Relaxed point defects in Cu2HgSnTeS3 (Cm)

Each is one defect in a periodic cell, named by the atoms that it adds and removes. Nearby atoms may have rearranged, and its site needn't be the most stable one. Unless it was free, the lattice is the bulk crystal's, which may come from another functional.

One interstitial Cd atom (CdCu12Hg6S18Sn6Te6, charge +2), loosely relaxed in r2SCAN:
49
Lattice="-3.9764 -8.1271 5.6616 3.9764 -8.1271 -5.6616 8.2226 -4.0635 5.6567" pbc="T T T"
S 4.006 -12.063 -1.272
Te 3.99 -8.114 -1.292
Cd 2.418 -5.781 -0.64
Cu 5.07 -5.785 -0.457
Cu 4.096 -13.932 0.019
Cu 8.196 -9.944 -0.003
Cu 0.069 -9.848 -0.02
Cu 4.093 -10.289 0.128
Cu 0.014 -1.714 0.074
S 6.092 -14.297 1.106
S 10.167 -14.162 1.117
S 2.016 -14.11 1.072
S 2.022 -10.184 1.123
S 10.204 -10.234 1.095
S 6.157 -10.074 1.109
S 1.975 -2.084 1.19
S 6.372 -6.179 1.253
S 1.517 -6.072 1.625
Sn 6.046 -16.228 2.648
Hg 2.267 -16.137 2.622
Sn 1.994 -12.179 2.573
Hg 6.201 -12.218 2.639
Sn 10.059 -12.216 2.576
Sn 6.009 -8.182 2.647
Sn 1.877 -3.949 2.803
Hg 2.132 -8.426 2.948
S 4.199 -16.253 4.279
S 8.248 -12.113 4.26
S 0.16 -12.043 4.283
S 4.211 -8.09 4.324
Te 8.125 -16.187 4.411
Te 4.071 -12.156 4.364
Te 8.145 -8.019 4.404
Te 4.073 -4.063 4.402
Te -0.075 -8.08 4.477
Cu 8.22 -18.461 5.599
Cu 4.284 -14.41 5.603
Cu 8.009 -10.292 5.625
Cu 4.092 -9.918 5.666
Cu 4.155 -6.279 5.693
Cu 0.026 -10.29 5.777
S 6.272 -14.049 6.737
S 6.04 -10.214 6.797
S 2.087 -10.039 6.787
Hg 6.119 -16.167 8.093
Sn 6.099 -12.159 8.33
Hg 2.202 -12.08 8.345
Hg 6.296 -8.165 8.369
S 4.238 -12.162 9.93

One interstitial Cd atom (CdCu12Hg6S18Sn6Te6), loosely relaxed in r2SCAN:
49
Lattice="-3.9764 -8.1271 5.6616 3.9764 -8.1271 -5.6616 8.2226 -4.0635 5.6567" pbc="T T T"
Hg 2.269 -11.729 -3.13
S 4.123 -12.21 -1.328
Te 3.974 -8.122 -1.231
Cu 4.023 -14.222 -0.086
Cu 0.174 -9.862 0.019
Cu 8.151 -9.913 0.038
Cu 4.107 -10.376 0.052
Cu 0.04 -6.256 0.067
Cu 4.187 -5.886 0.07
Cu 0.04 -1.739 0.109
Cu -0.079 -14.364 0.251
S 10.069 -13.901 1.042
S 6.036 -14.327 1.09
S 6.126 -10.072 1.148
S 6.179 -6.198 1.14
S 2.106 -5.985 1.105
S 2.04 -2.136 1.128
S 2.02 -14.126 1.211
S 2.102 -10.208 1.169
S 10.089 -10.093 1.247
Sn 6.058 -16.285 2.592
Hg 6.225 -12.234 2.646
Sn 1.967 -4.078 2.642
Hg 2.113 -16.323 2.681
Sn 1.987 -12.135 2.682
Sn 10.077 -12.045 2.69
Sn 6.061 -8.123 2.666
Hg 2.058 -7.98 2.777
Hg -1.86 -12.005 2.86
Cd -2.111 -6.245 3.855
S 4.188 -16.331 4.182
Te -0.236 -8.324 4.164
S 4.182 -8.099 4.245
Te 8.233 -16.191 4.301
S 8.242 -12.123 4.315
S 0.191 -12.187 4.363
Te 4.123 -12.18 4.438
Te 4.067 -4.015 4.399
Te 8.136 -8.04 4.451
Cu 4.196 -14.558 5.584
Cu 4.05 -6.277 5.595
Cu 0.129 -10.345 5.734
Cu 4.271 -9.841 5.725
S 6.361 -14.527 6.547
S 2.178 -10.078 6.749
S 6.281 -10.019 6.852
Sn 5.23 -12.491 7.497
Hg 2.288 -12.137 8.43
S 4.247 -12.093 10.162

One interstitial Cd atom (CdCu12Hg6S18Sn6Te6, charge +1, atomic moments summing to 0.7 μB), loosely relaxed in r2SCAN:
49
Lattice="-3.9764 -8.1271 5.6616 3.9764 -8.1271 -5.6616 8.2226 -4.0635 5.6567" pbc="T T T"
S 4.024 -12.073 -1.26
Te 4.029 -8.074 -1.314
Cd 2.418 -5.83 -0.5
Cu 5.088 -5.758 -0.395
Cu 0.12 -9.754 -0.074
Cu 4.13 -13.95 0.006
Cu 8.229 -9.964 -0.024
Cu 4.184 -10.27 0.103
Cu 0.01 -1.719 0.071
S 2.069 -14.213 0.965
S 2.11 -10.063 0.997
S 6.124 -14.312 1.109
S 10.181 -14.152 1.129
S 10.24 -10.212 1.076
S 6.207 -10.079 1.105
S 6.42 -6.213 1.267
S 1.905 -2.035 1.299
S 1.404 -6.104 1.717
Sn 1.609 -12.164 2.4
Hg 2.333 -16.023 2.647
Sn 10.081 -12.18 2.567
Sn 6.079 -16.23 2.652
Hg 6.059 -12.22 2.668
Sn 6.038 -8.208 2.669
Sn 1.861 -3.962 2.798
Hg 2.157 -8.528 2.947
Te 3.826 -12.183 4.235
S 8.21 -12.057 4.183
S 4.242 -16.254 4.291
S 4.229 -8.113 4.339
Te 8.171 -16.162 4.434
Te 8.2 -8.009 4.371
Te 4.073 -4.081 4.398
Te -0.054 -8.122 4.494
S 0.014 -12.054 4.598
Cu 8.256 -18.485 5.564
Cu 4.305 -14.372 5.564
Cu 7.985 -10.274 5.629
Cu 4.043 -10.011 5.596
Cu 4.186 -6.297 5.708
Cu -0.03 -10.245 5.965
S 6.301 -14.024 6.682
S 6.005 -10.224 6.769
S 2.085 -10.046 6.808
Hg 6.264 -16.12 8.12
Sn 6.129 -12.158 8.3
Hg 2.22 -12.131 8.327
Hg 6.323 -8.193 8.344
S 4.263 -12.189 9.896
